Relaxed surfaces of LaLuB2O6 (P-1)

Miller indices refer to the conventional cell with roughly a = 6.7 Å, b = 6.7 Å, c = 9.7 Å, alpha = 109.8°, beta = 109.8°, gamma = 60.0°. A slab's termination, or an adsorbate's site, needn't be the most stable one. Unless it was free, the lattice is the bulk crystal's, which may come from another functional.

A (100) slab (24 B, 12 La, 12 Lu and 72 O atoms), relaxed in r2SCAN:
120
Lattice="9.6994 0 0 4.5215 12.5834 0 0 0 26.966" pbc="T T F"
La 3.74 9.308 7.703
O 5.137 10.971 7.833
O 3.105 5.219 7.924
O 7.309 9.896 8.09
O 5.284 7.81 8.24
O 3.229 1.531 8.432
B 6.414 10.823 8.449
O 7.209 0.538 8.542
O 9.315 6.875 8.585
B 4.183 4.969 8.656
O 4.999 3.883 8.843
Lu 7.421 7.993 9.023
B 11.237 11.933 9.034
Lu 5.245 1.641 9.06
B 8.787 5.724 9.173
O 12.14 10.861 9.215
O 7.44 5.706 9.371
O 9.933 11.915 9.435
O 6.557 11.637 9.543
La 9.517 0.116 9.61
La 11.514 6.3 9.568
B 4.787 7.448 9.585
B 2.699 1.464 9.654
O 9.66 4.782 9.655
O 4.457 5.988 9.687
O 3.49 8.217 9.735
O 1.395 1.775 10
O 5.798 7.739 10.564
O 3.614 1.112 10.707
Lu 5.999 4.75 10.703
O 8.314 8.854 10.795
Lu 8.285 11.365 10.822
O 6.074 2.425 10.877
O 10.61 7.959 11.247
O 8.363 1.564 11.309
La 10.13 3.366 11.482
La 12.376 9.701 11.486
B 9.475 8.773 11.647
B 7.245 2.388 11.719
O 2.198 5.147 11.656
O 4.462 11.498 11.716
O 7.715 3.813 11.831
O 9.972 10.185 11.83
O 4.495 4.34 12.283
O 6.78 10.702 12.334
Lu 6.742 8.169 12.489
Lu 4.492 1.845 12.646
B 3.089 4.458 12.584
B 5.378 10.788 12.627
O 6.898 5.897 12.692
O 2.576 3.05 12.768
O 4.83 9.384 12.75
O 9.193 12.21 12.81
B 7.779 4.774 12.995
O 8.976 8.259 12.978
O 6.742 1.936 13.062
B 10.048 11.056 13.053
O 9.173 5.023 13.263
O 11.451 11.284 13.332
La 10.829 6.714 13.437
La 8.622 0.413 13.529
O 12.521 8.426 13.634
O 10.278 2.104 13.703
O 3.009 5.191 13.904
B 4.225 8.654 13.913
B 1.972 2.353 13.971
O 5.296 11.451 13.987
O 7.175 4.076 14.198
O 5.079 7.5 14.156
O 9.443 10.326 14.216
O 2.853 1.229 14.274
Lu 5.26 5.282 14.32
B 8.895 8.922 14.339
B 6.663 2.669 14.382
Lu 7.531 11.541 14.477
O 7.493 9.009 14.632
O 5.257 2.787 14.683
O 2.037 3.314 15.135
O 4.301 9.525 15.136
B 2.507 4.739 15.247
O 7.553 1.98 15.31
O 9.811 8.212 15.25
B 4.797 10.937 15.319
La 9.321 3.761 15.484
La 11.596 10.009 15.48
O 11.088 5.563 15.657
O 13.363 11.751 15.719
O 3.678 4.702 16.089
Lu 5.988 8.345 16.144
O 5.959 10.856 16.171
Lu 3.753 2.377 16.263
O 6.138 6.015 16.259
O 8.475 11.971 16.402
O 8.357 5.352 16.966
O 10.783 11.493 17.231
O 5.294 1.138 17.279
O 9.791 2.344 17.311
B 7.053 5.662 17.312
La 7.937 0.826 17.398
La 9.934 7.011 17.356
O 7.716 8.073 17.423
B 9.486 12.262 17.381
O 4.34 7.795 17.531
O 2.311 1.42 17.595
B 0.964 1.403 17.793
O 11.833 8.849 17.751
Lu 4.506 5.486 17.905
B 3.036 7.777 17.932
Lu 6.852 11.717 17.943
O 4.752 3.244 18.123
B 5.569 2.158 18.31
O 0.437 0.252 18.381
O 2.542 6.589 18.424
O 6.522 5.596 18.534
B 7.859 8.887 18.517
O 8.989 11.9 18.726
O 6.964 9.814 18.876
O 6.647 1.907 19.042
O 9.136 8.739 19.133
La 10.533 10.402 19.263

A (100) slab (12 B, 6 La, 6 Lu and 36 O atoms), relaxed in r2SCAN with the first 22 atoms held:
60
Lattice="6.6855 0 0 -3.2799 9.1281 0 0 0 26.5083" pbc="T T F"
O -2.221 8.594 11.214
O 1.061 1.88 11.801
Lu 3.345 2.793 11.885
O -1.057 3.707 11.97
O -1.055 6.12 12.557
La 3.366 7.182 12.791
B -1.425 4.75 12.885
O 3.76 4.714 13.025
O 1.107 8.264 13.001
O 4.378 1.59 13.483
Lu 0.085 2.407 13.728
B 4.748 0.261 13.866
O 6.257 0.228 14.012
O 2.102 3.307 13.969
O -0.798 4.423 14.216
B 2.881 4.487 14.229
O 2.184 5.737 14.502
La 0.024 6.767 14.717
O -2.136 7.797 14.932
B -2.833 9.047 15.204
O 0.845 9.111 15.218
O 3.757 4.178 15.422
O 1.246 2.912 7.992
O 2.986 1.386 8.348
B 1.665 1.766 8.521
Lu 3.385 3.693 8.47
O -1.313 4.489 8.496
O 2.532 5.67 8.514
B -0.72 5.627 8.927
O -1.181 6.889 8.864
La 3.321 7.872 9.036
O 1.366 9.024 9.378
O 0.846 1.13 9.47
B 3.872 1.051 9.552
O 4.563 2.307 9.849
O 0.405 5.363 9.772
B 1.956 5.429 9.825
Lu -0.095 3.176 10.115
O 2.344 4.088 10.316
O 2.925 0.872 10.743
O 2.293 6.537 10.703
B 1.451 0.806 10.933
La 0.067 7.588 11.018
O 1.203 1.125 15.414
B -1.441 4.19 15.55
Lu 3.259 1.98 15.832
O 5.635 2.83 15.845
O -1.028 5.26 16.425
O 3.003 8.808 16.414
B 1.476 8.829 16.597
La 3.373 6.351 16.889
O 1.059 7.487 16.981
Lu -0.11 1.734 17.312
O 4.477 0.844 17.394
O 2.002 2.565 17.499
B 1.489 3.655 18.163
O 2.089 4.872 18.225
La -0.128 6.004 18.543
O 0.185 3.5 18.639
O -2.04 6.879 18.601

A (010) slab (12 B, 6 La, 6 Lu and 36 O atoms), relaxed in r2SCAN with the first 22 atoms held:
60
Lattice="6.6714 0 0 3.2491 9.1391 0 0 0 26.5584" pbc="T T F"
O 2.667 5.32 11.221
O 2.739 2.884 11.703
La 4.995 1.823 11.877
O 0.581 0.762 12.051
O 3.901 7.465 12.533
Lu 8.282 6.572 12.725
O 6.008 5.665 12.91
B 3.493 8.785 12.925
O 8.664 8.766 13.07
O 6.071 3.244 13.488
La 1.698 2.238 13.75
B 6.408 4.624 13.816
O 7.912 4.712 13.947
O 3.813 1.137 13.996
B 7.778 9.027 14.27
O 4.115 9.067 14.268
O 7.033 7.832 14.527
Lu 4.95 7 14.711
O 2.866 6.168 14.895
O 5.784 4.934 15.154
B 2.121 4.973 15.152
O 2.837 3.725 15.426
O 2.842 2.047 7.813
La 4.986 0.856 8.073
O 4.627 3.524 8.247
B 3.317 3.163 8.404
O 3.662 9.005 8.359
O 7.441 7.824 8.548
B 4.148 7.868 8.94
O 3.593 6.655 9.015
O 2.511 3.767 9.393
O 6.353 4.866 9.424
Lu 8.206 5.907 9.37
B 5.502 3.756 9.46
O 6.108 2.403 9.669
O 5.287 8.072 9.786
B 6.844 8.177 9.819
La 1.579 1.419 9.976
O 3.896 0.441 10.127
O 4.575 4.007 10.678
O 7.213 7.193 10.846
B 3.111 4.001 10.862
Lu 4.997 6.191 11.088
O 5.417 0.168 15.475
B 0.228 0.262 15.578
La 4.937 2.642 15.833
O 0.604 1.642 15.933
O 7.923 5.228 16.353
O 3.934 8.345 16.41
B 6.418 5.165 16.518
O 5.965 6.458 16.911
Lu 8.375 7.39 16.884
O 6.147 4.022 17.355
La 1.581 3.02 17.611
O 3.718 1.912 17.694
O 7.037 8.655 18.094
B 3.188 0.726 18.179
Lu 4.789 7.724 18.191
O 2.959 6.84 18.415
O 1.872 0.792 18.646

A (11-1) slab (12 B, 6 La, 6 Lu and 36 O atoms), relaxed in r2SCAN with the first 23 atoms held:
60
Lattice="6.6909 0 0 3.3219 9.1589 0 0 0 26.349" pbc="T T F"
B 6.486 0.167 11.04
O 1.296 0.176 11.186
O 7.332 6.232 11.247
O 7.313 3.785 11.711
La 5.017 2.739 11.914
O 2.88 1.698 12.117
O 5.861 0.411 12.395
B 2.174 0.451 12.379
O 6.272 8.425 12.62
Lu 8.301 7.527 12.77
O 3.989 6.678 12.89
O 3.969 4.243 13.459
O 1.306 0.673 13.591
B 6.491 0.71 13.741
La 1.708 3.169 13.764
B 3.616 5.627 13.787
O 2.111 5.664 13.937
O 6.138 2.094 14.068
O 9.44 8.818 14.638
Lu 5.128 7.969 14.757
O 7.157 7.071 14.907
O 4.246 5.926 15.133
B 7.933 5.887 15.148
O 7.201 2.92 7.835
O 8.08 8.498 8.007
La 5.082 1.746 8.117
O 5.416 4.403 8.246
B 6.726 4.048 8.416
O 2.925 0.764 8.462
B 6.778 8.648 8.528
O 6.258 7.594 9.188
O 7.529 4.654 9.396
O 3.675 5.749 9.408
Lu 8.449 6.739 9.352
B 4.526 4.634 9.454
O 3.921 3.286 9.656
La 1.791 2.266 9.94
O 6.123 1.245 10.107
O 5.452 4.879 10.677
O 9.443 7.995 10.681
B 6.913 4.898 10.901
Lu 4.992 7.085 11.003
O 7.274 4.617 15.428
O 2.834 2.698 15.821
La 5.111 3.686 15.756
O 2.753 0.254 16.133
O 8.805 6.16 16.338
B 3.615 6.146 16.505
B 3.134 1.555 16.695
Lu 8.331 8.333 16.736
O 4.699 1.476 16.824
O 4.038 7.473 16.853
O 3.922 5.033 17.35
La 1.792 3.982 17.615
B 5.86 1.623 17.672
O 6.377 2.882 17.725
O 2.541 1.768 17.99
O 6.386 0.471 18.11
Lu 5.217 8.806 18.056
O 6.995 7.838 18.235

A (01-1) slab (12 B, 6 La, 6 Lu and 36 O atoms), relaxed in r2SCAN with the first 23 atoms held:
60
Lattice="6.6714 0 0 -0.0813 9.7423 0 0 0 26.911" pbc="T T F"
Lu 4.96 3.717 11.637
La 1.584 8.588 11.637
O 1.246 1.325 11.944
O 0.373 4.5 11.971
B 6.417 1.226 12.051
O 5.999 9.552 12.112
B 1.118 5.622 12.457
O 4.126 5.655 12.479
O 0.402 6.796 12.961
O 6.008 2.071 13.137
La 4.958 7.836 13.401
Lu 1.628 2.909 13.501
O 1.998 5.133 13.59
B 3.501 5.129 13.747
O 2.66 8.806 13.774
O 3.902 3.754 13.878
O 2.678 1.369 14.712
O 3.838 6.06 14.816
B 2.997 9.737 14.843
O 4.5 9.733 15.001
Lu 4.951 2.215 15.089
La 1.54 7.03 15.189
O 0.571 3.053 15.453
O 3.077 4.495 7.879
Lu 4.911 5.197 8.337
O 5.25 7.385 8.342
O 0.465 6.019 8.716
B 6.556 7.239 8.857
O 6.01 3.535 9.233
Lu 1.895 4.569 9.526
O 0.365 8.298 9.588
O 1.313 2.319 9.687
B 6.649 2.517 9.822
La 4.804 9.27 9.814
O 4.008 5.343 10.224
O 2.944 0.612 10.414
O 5.868 1.768 10.725
B 2.217 1.767 10.822
O 3.864 7.63 11.151
O 2.935 2.904 11.318
O 2.032 6.104 11.315
B 3.51 6.21 11.267
O 6.115 8.059 15.638
B 5.444 9.275 16.122
O 2.421 9.226 16.2
O 6.318 0.645 16.423
O 0.591 5.293 16.519
O 5.349 3.818 16.648
B 0.227 3.885 16.629
Lu 1.539 1.589 16.688
O 3.617 2.316 17.07
B 3.22 8.483 17.1
La 5.091 6.296 17.253
O 4.533 8.79 17.262
B 4.197 3.478 17.441
O 2.693 7.328 17.585
O 0.8 3.296 17.818
O 3.744 4.439 18.269
La 1.546 5.342 18.785
O 6.358 6.297 19.04
